Relaxed structures from a DFT study of Al on Ga's site at the threading screw (c-type) dislocation in GaN (P63mc)

They can include metastable forms and reference structures, such as a clean host or a free molecule. Learned potentials proposed many of the starting structures, and made any amorphous part.

Carriers that the clean core traps (336 Ga and 336 N atoms, charge -2), relaxed in r2SCAN:
672
Lattice="17.5781 -19.2567 2.5678 20.6375 19.2567 -2.5087 0 0 10.3674" pbc="T T T"
N 15.38 13.301 -1.392
N 16.966 10.535 -1.338
N 23.312 10.563 -1.303
N 24.895 13.329 -1.292
N 20.139 10.553 -1.242
N 18.546 13.313 -1.189
N 21.721 13.324 -1.161
N 23.291 16.093 -0.992
Ga 13.75 8.699 -0.917
Ga 26.521 8.728 -0.887
N 20.115 16.084 -0.949
Ga 15.346 11.453 -0.8
Ga 15.343 5.949 -0.657
Ga 24.922 5.987 -0.674
Ga 16.941 8.703 -0.682
Ga 23.329 8.727 -0.665
Ga 24.925 11.476 -0.732
Ga 20.135 8.718 -0.596
Ga 18.536 11.46 -0.618
Ga 21.731 11.47 -0.596
Ga 16.934 14.209 -0.574
Ga 18.54 5.964 -0.506
Ga 21.732 5.979 -0.509
Ga 20.126 14.213 -0.46
Ga 23.321 14.222 -0.51
N 4.247 3.241 -0.254
Ga 16.953 3.213 -0.324
Ga 20.142 3.225 -0.273
Ga 23.323 3.244 -0.338
Ga 18.515 16.957 -0.243
Ga 21.703 16.965 -0.226
Ga 12.198 0.462 0.024
Ga 15.384 0.467 -0.005
Ga 18.568 0.47 0.009
Ga 21.738 0.484 0.019
Ga 24.88 0.517 -0.002
N 32.813 3.213 -0.003
N 7.491 3.231 0.052
N 9.262 0.384 0.232
Ga 2.632 2.288 0.229
Ga 5.826 2.287 0.349
Ga 23.384 -2.262 0.388
Ga 34.457 2.26 0.379
N 28.249 -3.171 0.489
Ga 13.826 -2.284 0.483
N 9.05 5.953 0.498
N 31.228 5.964 0.473
Ga 26.564 -2.236 0.622
Ga 31.254 2.243 0.642
N 29.577 3.209 0.644
N 10.619 8.706 0.695
N 29.656 8.73 0.735
Ga 24.981 -5.015 0.787
N 8.947 -3.147 0.775
N 10.736 3.217 0.8
Ga 32.87 5.015 0.846
N 7.429 -5.926 0.918
Ga 12.243 -5.023 0.908
Ga 10.633 -2.244 0.937
Ga 9.05 2.384 0.863
Ga 7.394 5.031 0.868
N 28.062 5.965 0.93
N 12.222 5.946 0.969
N 13.793 8.698 1.039
Ga 10.65 -7.771 1.14
Ga 26.568 -7.781 1.082
N 31.378 -3.167 1.146
Ga 8.985 7.78 1.148
N 26.484 8.732 1.068
Ga 28.151 -4.998 1.19
N 15.391 11.441 1.153
N 24.899 11.496 1.223
N 5.811 -3.165 1.314
N 26.491 3.174 1.345
Ga 29.71 5.018 1.312
N 15.372 5.921 1.3
N 24.902 5.956 1.281
N 16.964 8.688 1.272
N 23.313 8.722 1.289
N 18.553 11.464 1.335
Ga 29.739 -7.789 1.446
Ga 9.063 -4.985 1.362
N 13.803 3.137 1.439
Ga 10.582 5.024 1.387
N 18.552 5.934 1.448
N 21.729 5.949 1.446
N 20.138 8.707 1.358
N 21.725 11.48 1.357
N 16.977 14.224 1.38
N 23.308 14.252 1.445
Ga 7.478 -7.771 1.497
N 34.52 -3.172 1.516
Ga 29.734 -2.202 1.536
Ga 12.163 7.786 1.536
Ga 28.114 7.801 1.545
N 20.138 14.236 1.493
N 16.974 3.166 1.633
N 23.33 3.184 1.618
Ga 13.756 10.536 1.647
Ga 31.326 -5.034 1.683
N 7.162 -0.372 1.663
N 28.244 0.358 1.726
N 20.153 3.179 1.683
Ga 26.523 10.565 1.716
N 18.548 16.993 1.711
N 21.713 17.002 1.728
Ga 5.876 -5.031 1.784
N 4.163 -0.391 1.804
Ga 28.128 2.297 1.846
Ga 26.53 5.055 1.818
Ga 15.346 7.782 1.84
Ga 24.93 7.81 1.849
Ga 15.369 13.256 1.84
Ga 7.396 -2.254 1.888
N 1.022 -0.409 1.852
N 32.878 -0.378 1.862
N 36.067 -0.412 1.918
Ga 13.751 5.026 1.868
Ga 16.95 10.527 1.892
Ga 23.334 10.56 1.927
Ga 24.929 13.318 1.936
N 12.251 0.284 1.98
N 15.414 0.393 1.951
N 18.589 0.418 1.965
N 21.774 0.425 1.977
N 24.975 0.414 1.962
Ga 18.544 7.791 1.998
Ga 21.738 7.805 2.003
Ga 20.14 10.547 1.988
Ga 18.542 13.287 2.04
Ga 32.902 -2.294 2.148
N 29.533 -0.285 2.05
Ga 12.231 2.217 2.054
Ga 16.949 5.041 2.099
Ga 23.337 5.06 2.087
Ga 21.733 13.302 2.068
N 18.61 -16.022 2.248
Ga 4.248 -2.28 2.186
N 2.618 2.352 2.185
Ga 20.145 5.051 2.165
Ga 23.321 16.057 2.236
N 15.398 -16.03 2.301
N 17.018 -2.338 2.281
N 20.21 -2.326 2.265
N 23.413 -2.322 2.347
Ga 8.806 0.345 2.308
Ga 15.381 2.287 2.319
Ga 24.939 2.316 2.287
N 34.447 2.342 2.339
N 5.802 2.38 2.299
Ga 20.127 16.042 2.279
N 13.838 -2.364 2.435
Ga 18.563 2.3 2.4
Ga 21.751 2.309 2.4
N 17.001 -13.29 2.5
N 20.212 -13.284 2.508
N 18.615 -5.071 2.487
N 21.813 -5.062 2.537
N 18.608 -10.549 2.605
N 17.012 -7.814 2.63
N 20.213 -7.806 2.617
N 15.42 -5.082 2.585
N 26.647 -2.34 2.601
Ga 2.6 0.462 2.587
Ga 5.717 0.474 2.582
N 31.236 2.421 2.629
N 13.79 -13.292 2.65
N 23.424 -13.288 2.688
N 15.403 -10.553 2.683
N 21.815 -10.545 2.683
N 25.011 -5.049 2.743
Ga 17.005 -0.454 2.703
Ga 20.183 -0.445 2.707
Ga 23.372 -0.431 2.736
Ga 34.479 0.441 2.684
Ga 31.363 0.542 2.679
Ga 37.653 0.452 2.664
Ga 17.014 -16.975 2.799
N 13.813 -7.817 2.795
N 23.414 -7.799 2.757
Ga 13.845 -0.462 2.756
Ga 26.579 -0.426 2.758
N 8.959 2.27 2.818
N 7.421 5.062 2.822
N 32.848 5.079 2.801
N 12.2 -10.539 2.908
N 25.015 -10.548 2.915
N 12.232 -5.092 2.86
N 10.68 -2.423 2.897
N 26.602 -7.797 3.038
Ga 18.617 -3.201 2.981
Ga 21.804 -3.189 3.018
Ga 4.201 3.213 2.973
Ga 15.416 -14.23 3.122
Ga 18.606 -14.222 3.057
Ga 21.793 -14.22 3.144
N 10.609 -7.773 3.098
N 28.202 -5.063 3.148
Ga 15.444 -3.212 3.069
Ga 10.718 -0.535 3.108
N 9.031 7.77 3.106
Ga 17.015 -11.473 3.235
Ga 20.202 -11.466 3.238
Ga 17.028 -5.962 3.205
Ga 20.21 -5.951 3.184
Ga 25.004 -3.165 3.194
Ga 32.874 3.197 3.22
Ga 15.43 -8.722 3.341
Ga 18.614 -8.713 3.256
Ga 21.798 -8.706 3.323
Ga 23.392 -5.941 3.313
N 9.01 -4.993 3.323
Ga 7.376 3.18 3.266
N 10.627 4.976 3.348
N 29.63 5.036 3.273
Ga 13.826 -11.473 3.385
Ga 23.385 -11.467 3.401
N 29.786 -7.799 3.403
Ga 13.853 -5.975 3.384
Ga 12.302 -3.241 3.365
Ga 24.975 -8.71 3.539
N 7.433 -7.755 3.455
N 29.93 -2.486 3.479
N 12.205 7.755 3.494
N 28.066 7.797 3.501
Ga 12.238 -8.707 3.569
Ga 26.558 -5.95 3.609
N 31.417 -5.089 3.632
N 13.791 10.53 3.603
Ga 10.65 -11.471 3.68
Ga 10.655 -5.935 3.726
N 5.844 -4.981 3.742
Ga 28.193 -3.233 3.713
Ga 8.979 5.927 3.723
Ga 31.288 5.943 3.699
N 26.487 10.565 3.671
N 7.427 -2.173 3.847
N 27.951 2.25 3.802
N 13.797 4.987 3.826
N 26.46 5.042 3.773
N 15.377 7.765 3.795
N 24.895 7.803 3.804
N 16.966 10.535 3.846
N 15.38 13.301 3.792
Ga 9.063 -8.697 3.901
Ga 28.15 -8.713 3.869
Ga 29.627 3.211 3.881
Ga 10.573 8.7 3.922
N 20.139 10.553 3.942
N 23.312 10.563 3.881
N 24.895 13.329 3.892
Ga 29.749 -5.968 4.034
Ga 9.079 -3.166 3.98
N 12.245 2.176 3.999
Ga 10.568 3.14 3.995
N 23.304 5.04 4.04
N 18.553 7.78 3.951
N 21.725 7.796 3.956
Ga 29.702 8.718 3.962
N 18.546 13.313 3.994
N 21.721 13.324 4.023
Ga 7.478 -5.931 4.146
N 32.988 -2.271 4.096
N 4.253 -2.233 4.142
Ga 29.727 -0.702 4.124
N 16.967 5.013 4.053
N 20.139 5.028 4.118
N 24.869 2.283 4.238
Ga 12.154 5.932 4.197
Ga 28.106 5.972 4.159
N 20.115 16.084 4.235
N 23.291 16.093 4.192
N 15.386 2.246 4.273
Ga 13.75 8.699 4.267
Ga 26.521 8.728 4.297
Ga 31.391 -3.304 4.396
N 18.559 2.265 4.354
N 21.726 2.275 4.353
Ga 15.346 11.454 4.384
Ga 5.895 -3.176 4.54
N 2.643 0.501 4.54
N 5.847 0.535 4.515
Ga 15.343 5.949 4.527
Ga 24.922 5.987 4.51
Ga 16.941 8.703 4.502
Ga 23.329 8.727 4.518
Ga 24.925 11.476 4.452
N 31.308 0.401 4.632
N 34.494 0.481 4.637
N 37.672 0.491 4.618
Ga 26.503 3.253 4.573
Ga 20.135 8.718 4.588
Ga 18.536 11.46 4.566
Ga 21.731 11.47 4.587
Ga 16.934 14.209 4.61
Ga 34.523 -3.23 4.743
N 13.779 -0.511 4.712
N 16.979 -0.491 4.658
N 20.159 -0.483 4.661
N 23.314 -0.478 4.688
N 26.399 -0.48 4.718
Ga 13.744 3.199 4.661
Ga 18.54 5.964 4.677
Ga 21.732 5.979 4.675
Ga 20.126 14.213 4.723
Ga 23.321 14.222 4.674
N 17.007 -16.917 4.755
Ga 23.323 3.244 4.845
N 18.602 -3.227 4.936
Ga 7.505 -0.406 4.902
Ga 28.008 0.511 4.929
N 4.247 3.241 4.93
Ga 16.953 3.213 4.86
Ga 20.142 3.225 4.91
Ga 18.515 16.957 4.941
N 18.605 -14.174 5.011
N 15.396 -3.234 5.025
N 21.807 -3.222 4.975
Ga 4.257 -0.449 5.038
Ga 21.703 16.965 4.958
N 15.405 -14.181 5.077
N 21.801 -14.165 5.098
N 20.215 -5.964 5.138
Ga 1.055 -0.461 5.08
Ga 32.891 -0.506 5.075
Ga 36.083 -0.475 5.144
N 10.464 -0.408 5.089
N 17.007 -11.443 5.189
N 20.209 -11.437 5.192
N 18.612 -8.704 5.21
N 17.008 -5.968 5.159
N 25.019 -3.216 5.155
Ga 12.198 0.462 5.208
Ga 15.384 0.467 5.179
Ga 18.568 0.47 5.192
Ga 21.738 0.484 5.203
Ga 24.88 0.517 5.182
N 7.491 3.231 5.236
N 32.813 3.213 5.18
N 13.805 -11.443 5.34
N 15.406 -8.706 5.295
N 21.817 -8.703 5.277
N 13.797 -5.964 5.34
N 23.421 -5.962 5.27
N 12.168 -3.207 5.328
N 23.411 -11.447 5.355
N 9.262 0.384 5.416
Ga 2.632 2.288 5.413
Ga 15.416 -16.061 5.528
Ga 18.601 -16.051 5.476
N 12.2 -8.703 5.526
N 25.017 -8.715 5.495
Ga 17.008 -2.284 5.51
Ga 20.196 -2.278 5.493
Ga 5.826 2.287 5.533
N 10.607 -11.463 5.637
N 26.621 -5.956 5.568
Ga 23.384 -2.262 5.572
Ga 34.457 2.26 5.563
Ga 17.011 -13.304 5.729
Ga 20.194 -13.296 5.737
N 10.591 -5.936 5.685
Ga 18.612 -5.035 5.716
N 28.25 -3.17 5.673
Ga 13.826 -2.284 5.667
N 9.05 5.953 5.682
N 31.228 5.964 5.657
Ga 18.607 -10.545 5.835
N 28.198 -8.726 5.827
Ga 20.205 -7.787 5.847
Ga 15.427 -5.039 5.815
Ga 21.799 -5.027 5.766
Ga 26.564 -2.236 5.806
Ga 31.254 2.243 5.825
N 29.577 3.209 5.828
Ga 13.831 -13.303 5.877
Ga 23.377 -13.302 5.915
Ga 15.423 -10.548 5.912
Ga 21.794 -10.542 5.912
N 9.02 -8.699 5.857
Ga 17.019 -7.792 5.861
N 10.619 8.706 5.878
N 29.656 8.73 5.918
Ga 13.833 -7.792 6.025
Ga 23.391 -7.784 5.985
N 29.792 -5.953 5.991
Ga 24.981 -5.015 5.971
N 8.947 -3.147 5.959
Ga 9.05 2.384 6.047
N 10.736 3.217 5.984
Ga 32.87 5.015 6.03
Ga 24.979 -10.552 6.143
Ga 12.237 -10.547 6.136
N 7.429 -5.926 6.102
Ga 12.243 -5.023 6.092
Ga 10.633 -2.244 6.121
Ga 7.394 5.031 6.052
N 28.062 5.965 6.114
N 12.222 5.946 6.153
N 13.793 8.698 6.222
Ga 10.65 -7.771 6.324
Ga 26.568 -7.781 6.265
N 31.378 -3.166 6.329
Ga 8.985 7.78 6.332
N 26.484 8.732 6.252
N 15.391 11.441 6.337
Ga 28.151 -4.998 6.373
N 24.899 11.496 6.407
Ga 9.063 -4.985 6.546
N 5.811 -3.165 6.498
N 26.491 3.174 6.529
Ga 29.71 5.018 6.496
N 15.372 5.921 6.483
N 24.902 5.956 6.465
N 16.964 8.688 6.455
N 20.138 8.707 6.541
N 23.313 8.722 6.472
N 18.553 11.464 6.519
N 21.725 11.48 6.541
Ga 29.739 -7.789 6.63
N 13.803 3.137 6.622
Ga 10.582 5.024 6.57
N 18.552 5.934 6.632
N 21.729 5.949 6.629
N 16.977 14.224 6.564
N 23.308 14.252 6.628
Ga 7.478 -7.771 6.681
N 34.52 -3.172 6.7
Ga 29.733 -2.203 6.721
Ga 12.163 7.786 6.719
Ga 28.114 7.801 6.728
N 20.138 14.236 6.677
N 7.162 -0.372 6.847
N 16.974 3.166 6.817
N 23.33 3.184 6.802
Ga 13.756 10.536 6.83
Ga 31.327 -5.034 6.867
N 28.243 0.357 6.91
N 20.153 3.179 6.866
Ga 26.523 10.565 6.899
N 18.548 16.993 6.894
N 21.713 17.002 6.912
Ga 5.876 -5.031 6.968
N 1.022 -0.409 7.035
N 4.163 -0.39 6.988
N 32.877 -0.378 7.046
Ga 28.128 2.297 7.029
Ga 26.53 5.055 7.002
Ga 15.346 7.782 7.024
Ga 24.93 7.81 7.033
Ga 15.369 13.256 7.023
Ga 7.396 -2.254 7.072
N 36.067 -0.412 7.102
N 15.414 0.393 7.135
N 18.589 0.418 7.148
N 24.976 0.414 7.146
Ga 13.751 5.026 7.052
Ga 16.95 10.527 7.076
Ga 23.334 10.56 7.111
Ga 24.929 13.318 7.12
N 29.532 -0.286 7.236
N 12.251 0.284 7.164
N 21.774 0.425 7.16
Ga 12.231 2.217 7.238
Ga 18.544 7.791 7.182
Ga 21.738 7.805 7.187
Ga 20.14 10.547 7.172
Ga 18.542 13.287 7.224
Ga 32.902 -2.293 7.332
Ga 16.949 5.041 7.283
Ga 20.145 5.051 7.349
Ga 23.337 5.06 7.271
Ga 21.733 13.302 7.252
N 18.61 -16.022 7.431
Ga 4.248 -2.28 7.37
N 20.21 -2.326 7.449
N 2.618 2.352 7.369
Ga 23.321 16.057 7.419
N 15.398 -16.03 7.485
N 17.018 -2.338 7.465
N 23.413 -2.322 7.531
Ga 8.806 0.345 7.492
Ga 15.381 2.287 7.503
Ga 24.939 2.315 7.471
N 34.447 2.342 7.522
N 5.802 2.38 7.482
Ga 20.127 16.042 7.463
N 13.838 -2.364 7.618
Ga 18.563 2.3 7.584
Ga 21.751 2.309 7.584
N 17.001 -13.29 7.684
N 20.211 -13.284 7.692
N 18.615 -5.071 7.67
N 21.813 -5.062 7.72
N 13.79 -13.292 7.834
N 18.608 -10.549 7.789
N 17.012 -7.814 7.814
N 20.213 -7.807 7.801
N 15.42 -5.082 7.769
N 26.647 -2.339 7.785
Ga 2.6 0.462 7.771
Ga 5.717 0.474 7.766
Ga 37.653 0.452 7.848
N 31.236 2.421 7.813
N 23.424 -13.288 7.872
N 15.403 -10.553 7.866
N 21.815 -10.545 7.867
N 23.414 -7.799 7.94
N 25.011 -5.049 7.927
Ga 13.845 -0.462 7.94
Ga 17.005 -0.454 7.887
Ga 20.183 -0.445 7.89
Ga 23.373 -0.431 7.919
Ga 26.58 -0.425 7.942
Ga 34.478 0.441 7.867
Ga 31.362 0.542 7.862
Ga 17.014 -16.975 7.982
N 13.813 -7.817 7.978
N 12.232 -5.092 8.044
N 8.959 2.27 8.001
N 7.421 5.062 8.005
N 32.848 5.079 7.985
N 12.199 -10.539 8.092
N 25.015 -10.548 8.099
N 10.68 -2.423 8.081
Ga 18.606 -14.222 8.241
N 26.602 -7.797 8.221
Ga 18.617 -3.201 8.165
Ga 21.804 -3.189 8.202
Ga 4.201 3.213 8.156
Ga 15.416 -14.23 8.305
Ga 21.793 -14.22 8.328
N 10.61 -7.773 8.281
N 28.202 -5.063 8.332
Ga 15.444 -3.212 8.252
Ga 10.718 -0.535 8.291
N 9.031 7.77 8.29
Ga 17.015 -11.473 8.419
Ga 20.202 -11.466 8.422
Ga 18.614 -8.713 8.44
Ga 17.028 -5.962 8.388
Ga 20.21 -5.951 8.368
Ga 25.004 -3.165 8.377
Ga 7.376 3.18 8.449
Ga 32.874 3.196 8.403
Ga 15.43 -8.722 8.525
Ga 21.798 -8.706 8.507
Ga 23.392 -5.941 8.497
N 9.01 -4.993 8.507
Ga 12.302 -3.241 8.549
N 10.627 4.976 8.531
N 29.63 5.036 8.456
Ga 13.826 -11.473 8.569
Ga 23.385 -11.467 8.584
N 7.433 -7.755 8.639
N 29.786 -7.799 8.587
Ga 13.853 -5.975 8.568
Ga 24.975 -8.71 8.722
N 29.931 -2.485 8.664
N 12.205 7.755 8.677
N 28.066 7.798 8.685
Ga 12.238 -8.707 8.753
Ga 26.558 -5.95 8.792
N 31.417 -5.089 8.816
N 13.791 10.53 8.786
Ga 10.65 -11.471 8.863
Ga 10.655 -5.935 8.91
N 5.844 -4.981 8.926
Ga 28.194 -3.233 8.897
Ga 8.979 5.927 8.907
Ga 31.288 5.942 8.882
N 26.487 10.565 8.855
N 7.427 -2.173 9.031
N 27.951 2.249 8.986
N 13.797 4.987 9.009
N 26.46 5.042 8.957
N 15.377 7.765 8.979
N 24.895 7.803 8.987
Ga 9.063 -8.697 9.084
Ga 28.15 -8.713 9.053
Ga 29.627 3.211 9.065
N 18.553 7.78 9.135
N 21.725 7.796 9.139
Ga 10.573 8.7 9.106
Ga 29.702 8.718 9.146
Ga 29.749 -5.968 9.218
Ga 9.079 -3.166 9.163
N 12.245 2.176 9.183
Ga 10.568 3.14 9.178
N 16.967 5.013 9.237
N 23.304 5.04 9.224
Ga 7.478 -5.931 9.329
N 32.988 -2.271 9.28
N 4.253 -2.233 9.326
Ga 29.728 -0.702 9.31
N 20.139 5.028 9.302
Ga 28.106 5.973 9.343
N 24.87 2.283 9.422
Ga 12.154 5.932 9.38
N 15.386 2.246 9.456
N 18.559 2.265 9.538
N 21.726 2.275 9.537
Ga 31.391 -3.305 9.58
Ga 5.895 -3.176 9.723
N 2.643 0.501 9.723
N 5.847 0.535 9.699
N 16.979 -0.491 9.841
N 20.159 -0.483 9.844
N 31.309 0.4 9.815
N 34.494 0.481 9.821
N 37.672 0.491 9.802
Ga 13.744 3.199 9.845
Ga 26.504 3.253 9.756
N 17.007 -16.917 9.939
Ga 34.523 -3.23 9.926
N 13.779 -0.511 9.896
N 23.315 -0.478 9.872
N 26.399 -0.48 9.901
N 18.602 -3.227 10.12
Ga 7.505 -0.406 10.085
Ga 28.009 0.511 10.114
N 18.605 -14.174 10.195
N 15.396 -3.234 10.208
N 21.807 -3.222 10.159
Ga 4.257 -0.449 10.221
N 15.405 -14.181 10.261
N 21.801 -14.165 10.281
N 17.008 -5.968 10.343
N 20.215 -5.964 10.322
N 25.019 -3.216 10.338
Ga 1.055 -0.461 10.264
Ga 32.892 -0.506 10.259
Ga 36.083 -0.475 10.328
N 10.464 -0.408 10.273
N 17.007 -11.443 10.373
N 20.209 -11.437 10.375
N 18.612 -8.704 10.393
N 13.805 -11.443 10.524
N 23.411 -11.447 10.539
N 15.406 -8.706 10.479
N 21.817 -8.703 10.461
N 13.798 -5.964 10.524
N 23.421 -5.962 10.454
N 12.168 -3.207 10.511
Ga 15.416 -16.061 10.712
Ga 18.601 -16.051 10.66
N 12.2 -8.703 10.709
N 25.017 -8.715 10.679
Ga 17.008 -2.284 10.694
Ga 20.196 -2.278 10.677
N 10.607 -11.463 10.82
N 26.621 -5.956 10.752
Ga 17.011 -13.304 10.913
Ga 20.194 -13.296 10.921
N 10.591 -5.936 10.869
Ga 18.612 -5.035 10.9
Ga 21.799 -5.027 10.949
Ga 18.607 -10.545 11.019
N 9.02 -8.699 11.041
N 28.198 -8.726 11.011
Ga 17.019 -7.792 11.044
Ga 20.205 -7.787 11.031
Ga 15.427 -5.039 10.999
Ga 13.831 -13.303 11.061
Ga 23.377 -13.302 11.098
Ga 15.423 -10.548 11.096
Ga 21.794 -10.542 11.096
Ga 13.833 -7.792 11.209
Ga 23.391 -7.784 11.169
N 29.792 -5.953 11.175
Ga 24.979 -10.552 11.327
Ga 12.237 -10.547 11.319
